Relaxed structures: Pbcm CaNb2O4(010) on Fm-3m Rb2Te(111)

2 cells of CaNb2O4(010) on 2 of Rb2Te(111), with [001] along [10-1]; the film is strained by +3.0% and +2.9% in the plane and −0.9% along its normal. The learned potential PET-MAD placed the film on the substrate, for up to three pairs of terminations. DFT then relaxed up to 6 Å on each side of the interface, with the rest of the substrate held and the rest of the film rigid, and the same atoms of each slab alone.

The interface (16 Ca, 32 Nb, 64 O, 16 Rb and 8 Te atoms), relaxed in r2SCAN+rVV10:
136
Lattice="6.0023 0 0 0 10.3962 0 0 0 56" pbc="T T F"
Rb 6 3.47 7.138
Rb 2.999 8.668 7.138
Te 6 0.005 8.319
Te 2.999 5.203 8.319
Rb 3.005 1.74 9.586
Rb 0.004 6.938 9.586
Rb 0 0 12.021
Rb 3.001 5.198 12.021
Te 3.001 1.733 13.246
Te 0 6.931 13.246
Rb 0 3.465 14.472
Rb 3.001 8.664 14.472
Rb 3.001 1.733 16.922
Rb 0 6.931 16.922
Te 0 3.465 18.147
Te 3.001 8.664 18.147
Rb 0 0 19.373
Rb 3.001 5.198 19.373
Rb 5.923 3.417 21.821
Rb 3.083 8.615 21.822
Te 2.805 5.125 23.059
Te 0.2 10.323 23.061
Rb 4.188 2.202 25.106
Rb 4.827 7.395 25.106
Ca 1.61 5.16 25.901
Ca 1.409 10.357 25.9
O 2.991 0.851 27.291
O 5.992 0.866 27.316
O 1.526 3.469 27.292
O 0.031 6.05 27.291
O 3.033 6.064 27.316
O 1.497 8.668 27.292
O 4.52 3.476 27.383
O 4.505 8.674 27.383
Nb 1.507 1.74 28.566
Nb 4.508 1.753 28.608
Nb 0.011 4.318 28.609
Nb 3.028 4.318 28.62
Nb 1.515 6.938 28.566
Nb 4.517 6.951 28.608
Nb 3.011 9.516 28.609
Nb 5.996 9.517 28.62
O 1.514 3.43 29.849
O 1.508 8.628 29.849
O 0.023 0.884 29.914
O 2.989 0.881 29.907
O 4.519 3.477 29.893
O 0.034 6.079 29.907
O 2.999 6.082 29.914
O 4.505 8.675 29.893
Ca 4.514 5.134 31.481
Ca 4.514 10.332 31.481
Ca 1.513 1.914 31.593
Ca 1.513 7.112 31.593
O 3.049 0.963 33.159
O 5.996 0.96 33.163
O 1.516 3.558 33.184
O 4.535 3.599 33.23
O 3.049 6.161 33.159
O 5.996 6.158 33.163
O 1.516 8.756 33.184
O 4.535 8.797 33.23
Nb 1.527 0.091 34.429
Nb 1.527 5.289 34.429
Nb 4.528 0.091 34.528
Nb 0.022 2.719 34.482
Nb 3.024 2.719 34.475
Nb 4.528 5.289 34.528
Nb 0.022 7.917 34.482
Nb 3.024 7.917 34.475
O 1.533 3.6 35.727
O 1.533 8.798 35.727
O 0.047 0.965 35.799
O 2.998 0.958 35.794
O 4.517 3.557 35.774
O 0.047 6.163 35.799
O 2.998 6.157 35.794
O 4.517 8.755 35.774
Ca 4.515 1.912 37.365
Ca 4.515 7.11 37.365
Ca 1.514 5.132 37.477
Ca 1.514 10.33 37.477
O 5.983 0.882 39.048
O 5.983 6.08 39.048
O 3.036 0.885 39.051
O 4.496 3.447 39.117
O 1.512 3.489 39.071
O 3.036 6.083 39.051
O 4.496 8.646 39.117
O 1.512 8.687 39.071
Nb 1.502 1.759 40.315
Nb 1.502 6.957 40.315
Nb 4.503 1.758 40.415
Nb 0.006 4.327 40.362
Nb 3.007 4.326 40.368
Nb 4.503 6.956 40.415
Nb 0.006 9.525 40.362
Nb 3.007 9.524 40.368
O 1.498 3.447 41.614
O 1.498 8.645 41.614
O 0.033 0.89 41.68
O 2.982 0.883 41.684
O 4.514 3.49 41.659
O 0.033 6.088 41.68
O 2.982 6.081 41.684
O 4.514 8.688 41.659
Ca 4.514 5.134 43.253
Ca 4.514 10.332 43.253
Ca 1.513 1.914 43.364
Ca 1.513 7.112 43.364
O 0.006 0.959 44.926
O 3.026 0.958 44.926
O 1.518 3.598 44.937
O 0.006 6.157 44.926
O 3.026 6.156 44.926
O 1.518 8.796 44.937
O 4.519 3.606 44.973
O 4.519 8.804 44.973
Nb 0.03 2.736 46.217
Nb 3.006 2.735 46.217
Nb 0.03 7.934 46.217
Nb 3.006 7.934 46.217
Nb 1.516 0.086 46.252
Nb 4.518 0.104 46.267
Nb 1.516 5.284 46.252
Nb 4.518 5.302 46.267
O 1.518 3.564 47.447
O 1.518 8.762 47.447
O 0.023 0.987 47.524
O 3.013 0.988 47.523
O 4.518 3.592 47.543
O 0.023 6.185 47.524
O 3.013 6.186 47.523
O 4.518 8.79 47.543
Ca 4.523 1.853 48.843
Ca 4.523 7.051 48.843

The strained slab of Pbcm CaNb2O4(010) alone (16 Ca, 32 Nb and 64 O atoms), relaxed in r2SCAN+rVV10:
112
Lattice="6.0023 0 0 0 10.3962 0 0 0 36" pbc="T T F"
Ca 1.511 5.176 6.529
Ca 1.511 10.374 6.529
O 0.031 0.828 7.908
O 2.992 0.827 7.908
O 1.511 3.475 7.897
O 0.031 6.026 7.908
O 2.992 6.026 7.908
O 1.511 8.673 7.897
O 4.513 3.463 7.982
O 4.513 8.661 7.982
Nb 1.511 1.725 9.155
Nb 4.513 1.742 9.162
Nb 3.025 4.298 9.202
Nb 6 4.298 9.202
Nb 1.511 6.923 9.155
Nb 4.513 6.94 9.162
Nb 3.025 9.496 9.202
Nb 6 9.496 9.202
O 1.511 3.416 10.431
O 1.511 8.614 10.431
O 0.022 0.872 10.489
O 3.001 0.872 10.488
O 4.512 3.453 10.473
O 0.022 6.07 10.489
O 3.001 6.07 10.488
O 4.512 8.652 10.473
Ca 4.513 5.125 12.058
Ca 4.513 10.323 12.058
Ca 1.513 1.905 12.17
Ca 1.513 7.103 12.17
O 3.049 0.953 13.736
O 5.996 0.951 13.741
O 5.996 6.149 13.741
O 3.049 6.152 13.736
O 1.516 3.548 13.761
O 4.535 3.59 13.808
O 1.516 8.747 13.761
O 4.535 8.788 13.808
Nb 1.527 0.082 15.006
Nb 1.527 5.28 15.006
Nb 4.528 0.082 15.106
Nb 0.022 2.71 15.059
Nb 3.024 2.71 15.052
Nb 4.528 5.28 15.106
Nb 0.022 7.908 15.059
Nb 3.024 7.908 15.052
O 1.533 3.59 16.304
O 1.533 8.789 16.304
O 2.997 0.949 16.372
O 0.047 0.955 16.376
O 4.517 3.548 16.352
O 2.997 6.147 16.372
O 0.047 6.154 16.376
O 4.517 8.746 16.352
Ca 4.515 1.903 17.943
Ca 4.515 7.101 17.943
Ca 1.514 5.123 18.054
Ca 1.514 10.321 18.054
O 3.036 0.876 19.629
O 5.983 0.873 19.625
O 1.512 3.48 19.648
O 3.036 6.074 19.629
O 5.983 6.071 19.625
O 1.512 8.678 19.648
O 4.496 3.438 19.694
O 4.496 8.636 19.694
Nb 1.502 1.75 20.892
Nb 0.006 4.318 20.939
Nb 3.007 4.317 20.945
Nb 1.502 6.948 20.892
Nb 0.006 9.516 20.939
Nb 3.007 9.515 20.945
Nb 4.503 1.749 20.992
Nb 4.503 6.947 20.992
O 1.498 3.438 22.192
O 4.513 3.481 22.237
O 1.498 8.636 22.192
O 4.513 8.679 22.237
O 0.033 0.881 22.257
O 2.982 0.874 22.261
O 0.033 6.079 22.257
O 2.982 6.072 22.261
Ca 4.513 5.125 23.83
Ca 4.513 10.323 23.83
Ca 1.513 1.905 23.942
Ca 1.513 7.103 23.942
O 0.005 0.95 25.503
O 3.026 0.949 25.503
O 1.518 3.588 25.514
O 0.005 6.148 25.503
O 3.026 6.147 25.503
O 1.518 8.787 25.514
O 4.518 3.597 25.55
O 4.518 8.795 25.55
Nb 1.516 0.077 26.829
Nb 4.518 0.095 26.844
Nb 0.03 2.727 26.794
Nb 3.006 2.726 26.794
Nb 1.516 5.275 26.829
Nb 4.518 5.293 26.844
Nb 0.03 7.925 26.794
Nb 3.006 7.924 26.794
O 1.518 3.555 28.024
O 1.518 8.753 28.024
O 0.023 0.978 28.101
O 3.013 0.979 28.101
O 4.518 3.583 28.121
O 0.023 6.176 28.101
O 3.013 6.177 28.101
O 4.518 8.781 28.121
Ca 4.523 1.844 29.42
Ca 4.523 7.042 29.42

The interface (16 Ca, 32 Nb, 64 O, 16 Rb and 8 Te atoms), relaxed in r2SCAN+rVV10:
136
Lattice="6.0023 0 0 0 10.3962 0 0 0 56" pbc="T T F"
Rb 6 3.47 7.047
Rb 2.999 8.668 7.047
Te 6 0.005 8.228
Te 2.999 5.203 8.228
Rb 3.005 1.74 9.495
Rb 0.004 6.938 9.495
Rb 0 0 11.93
Rb 3.001 5.198 11.93
Te 3.001 1.733 13.156
Te 0 6.931 13.156
Rb 0 3.465 14.381
Rb 3.001 8.664 14.381
Rb 3.001 1.733 16.831
Rb 0 6.931 16.831
Te 0 3.465 18.056
Te 3.001 8.664 18.056
Rb 0 0 19.282
Rb 3.001 5.198 19.282
Rb 5.956 3.385 21.748
Rb 3.054 8.585 21.748
Te 2.871 5.079 22.977
Te 0.137 10.276 22.979
Rb 4.293 2.217 25.131
Rb 4.727 7.412 25.13
Ca 1.391 0.067 25.771
Ca 1.629 5.265 25.771
O 0.054 1.021 27.283
O 2.928 1.008 27.268
O 4.515 3.649 27.299
O 1.52 3.667 27.295
O 0.093 6.206 27.268
O 2.968 6.219 27.283
O 4.51 8.847 27.298
O 1.502 8.865 27.295
Nb 4.503 0.165 28.507
Nb 4.521 5.364 28.508
Nb 3.022 2.779 28.554
Nb 5.999 2.782 28.552
Nb 0 7.977 28.554
Nb 3.025 7.98 28.552
Nb 1.505 0.152 28.65
Nb 1.516 5.35 28.651
O 1.51 3.595 29.849
O 4.515 3.682 29.803
O 1.511 8.793 29.849
O 4.509 8.88 29.803
O 3.045 1.032 29.881
O 5.97 1.036 29.883
O 3.055 6.234 29.884
O 5.98 6.231 29.881
Ca 1.513 1.98 31.443
Ca 1.513 7.178 31.443
Ca 4.514 0.002 31.555
Ca 4.514 5.2 31.555
O 0.048 0.953 33.121
O 2.995 0.956 33.126
O 4.518 3.556 33.146
O 0.048 6.151 33.121
O 2.995 6.154 33.126
O 4.518 8.754 33.146
O 1.534 3.515 33.193
O 1.534 8.713 33.193
Nb 4.528 1.825 34.392
Nb 0.023 4.395 34.437
Nb 3.023 4.395 34.444
Nb 4.528 7.023 34.392
Nb 0.023 9.593 34.437
Nb 3.023 9.593 34.444
Nb 1.527 1.825 34.491
Nb 1.527 7.023 34.491
O 4.534 3.514 35.689
O 1.516 3.557 35.737
O 4.534 8.712 35.689
O 1.516 8.755 35.737
O 3.049 0.951 35.761
O 5.999 0.957 35.757
O 3.049 6.149 35.761
O 5.999 6.155 35.757
Ca 1.514 0.004 37.328
Ca 1.514 5.202 37.328
Ca 4.516 1.982 37.439
Ca 4.516 7.18 37.439
O 0.035 1.031 39.014
O 2.982 1.034 39.01
O 4.513 3.625 39.033
O 0.035 6.229 39.014
O 2.982 6.232 39.01
O 4.513 8.823 39.033
O 1.495 3.666 39.079
O 1.495 8.864 39.079
Nb 4.504 0.157 40.277
Nb 0.006 2.788 40.33
Nb 3.007 2.787 40.325
Nb 4.504 5.355 40.277
Nb 0.006 7.986 40.33
Nb 3.007 7.985 40.325
Nb 1.502 0.158 40.377
Nb 1.502 5.356 40.377
O 3.035 1.026 41.642
O 5.984 1.033 41.646
O 1.513 3.624 41.622
O 4.5 3.667 41.577
O 3.035 6.224 41.642
O 5.984 6.231 41.646
O 1.513 8.822 41.622
O 4.5 8.865 41.577
Ca 1.513 1.98 43.215
Ca 1.513 7.178 43.215
Ca 4.514 0.002 43.327
Ca 4.514 5.2 43.327
O 0.061 0.941 44.873
O 2.971 0.942 44.873
O 4.517 3.591 44.918
O 0.061 6.139 44.873
O 2.971 6.14 44.873
O 4.517 8.789 44.918
O 1.515 3.51 44.972
O 1.515 8.708 44.972
Nb 4.518 1.834 46.089
Nb 4.518 7.032 46.089
Nb 0.035 4.398 46.228
Nb 2.998 4.4 46.23
Nb 0.035 9.596 46.228
Nb 2.998 9.598 46.23
Nb 1.516 1.822 46.268
Nb 1.516 7.02 46.268
O 3.082 0.979 47.459
O 5.955 0.976 47.458
O 1.516 3.535 47.471
O 4.519 3.5 47.467
O 3.082 6.177 47.459
O 5.955 6.175 47.458
O 1.516 8.734 47.471
O 4.519 8.698 47.467
Ca 4.525 1.821 48.93
Ca 4.525 7.019 48.93

The strained slab of Pbcm CaNb2O4(010) alone (16 Ca, 32 Nb and 64 O atoms), relaxed in r2SCAN+rVV10:
112
Lattice="6.0023 0 0 0 10.3962 0 0 0 38.4" pbc="T T F"
Ca 1.514 0.142 7.639
Ca 1.514 5.34 7.639
O 0.096 0.98 9.133
O 2.931 0.98 9.133
O 4.514 3.614 9.132
O 1.514 3.676 9.126
O 0.096 6.178 9.133
O 2.931 6.178 9.133
O 4.514 8.812 9.132
O 1.514 8.875 9.126
Nb 4.514 0.135 10.319
Nb 4.514 5.333 10.319
Nb 3.032 2.763 10.359
Nb 5.997 2.763 10.359
Nb 3.032 7.961 10.359
Nb 5.997 7.961 10.359
Nb 1.513 0.126 10.498
Nb 1.513 5.324 10.498
O 4.514 3.657 11.617
O 4.514 8.856 11.617
O 3.059 1.016 11.704
O 5.97 1.016 11.704
O 1.513 3.562 11.662
O 3.059 6.214 11.704
O 5.97 6.215 11.704
O 1.513 8.76 11.662
Ca 1.514 1.961 13.258
Ca 1.514 7.159 13.258
Ca 4.515 5.182 13.37
Ca 4.515 10.38 13.37
O 0.049 0.935 14.936
O 2.997 0.937 14.941
O 0.049 6.133 14.936
O 2.997 6.135 14.941
O 1.535 3.496 15.008
O 4.519 3.538 14.961
O 1.535 8.694 15.008
O 4.519 8.736 14.961
Nb 4.53 1.807 16.206
Nb 4.53 7.005 16.206
Nb 1.528 1.806 16.306
Nb 0.025 4.377 16.252
Nb 3.025 4.376 16.259
Nb 1.528 7.004 16.306
Nb 0.025 9.575 16.252
Nb 3.025 9.574 16.259
O 4.536 3.496 17.504
O 4.536 8.694 17.504
O 3.05 0.933 17.576
O 6 0.939 17.572
O 1.518 3.539 17.551
O 3.05 6.131 17.576
O 6 6.137 17.572
O 1.518 8.737 17.551
Ca 1.516 5.184 19.143
Ca 1.516 10.382 19.143
Ca 4.517 1.964 19.254
Ca 4.517 7.162 19.254
O 0.036 1.012 20.829
O 2.984 1.016 20.825
O 4.514 3.606 20.848
O 0.036 6.21 20.829
O 2.984 6.214 20.825
O 4.514 8.805 20.848
O 1.496 3.648 20.894
O 1.496 8.846 20.894
Nb 4.505 0.139 22.092
Nb 0.007 2.769 22.145
Nb 3.009 2.768 22.139
Nb 4.505 5.337 22.092
Nb 0.007 7.967 22.145
Nb 3.009 7.966 22.139
Nb 1.504 0.139 22.192
Nb 1.504 5.337 22.192
O 1.514 3.606 23.437
O 4.501 3.649 23.392
O 1.514 8.804 23.437
O 4.501 8.847 23.392
O 3.036 1.007 23.457
O 5.985 1.014 23.461
O 3.036 6.205 23.457
O 5.985 6.212 23.461
Ca 1.514 1.961 25.03
Ca 1.514 7.159 25.03
Ca 4.515 5.182 25.142
Ca 4.515 10.38 25.142
O 0.062 0.923 26.688
O 2.973 0.923 26.688
O 4.518 3.573 26.733
O 0.062 6.121 26.688
O 2.973 6.121 26.688
O 4.518 8.771 26.733
O 1.517 3.491 26.787
O 1.517 8.69 26.787
Nb 4.519 1.816 27.903
Nb 4.519 7.014 27.903
Nb 0.036 4.379 28.043
Nb 3 4.382 28.044
Nb 0.036 9.578 28.043
Nb 3 9.58 28.044
Nb 1.517 1.804 28.083
Nb 1.517 7.002 28.083
O 3.083 0.961 29.274
O 5.956 0.958 29.273
O 1.517 3.517 29.286
O 4.52 3.482 29.282
O 3.083 6.159 29.274
O 5.956 6.156 29.273
O 1.517 8.715 29.286
O 4.52 8.68 29.282
Ca 4.526 1.802 30.745
Ca 4.526 7 30.745
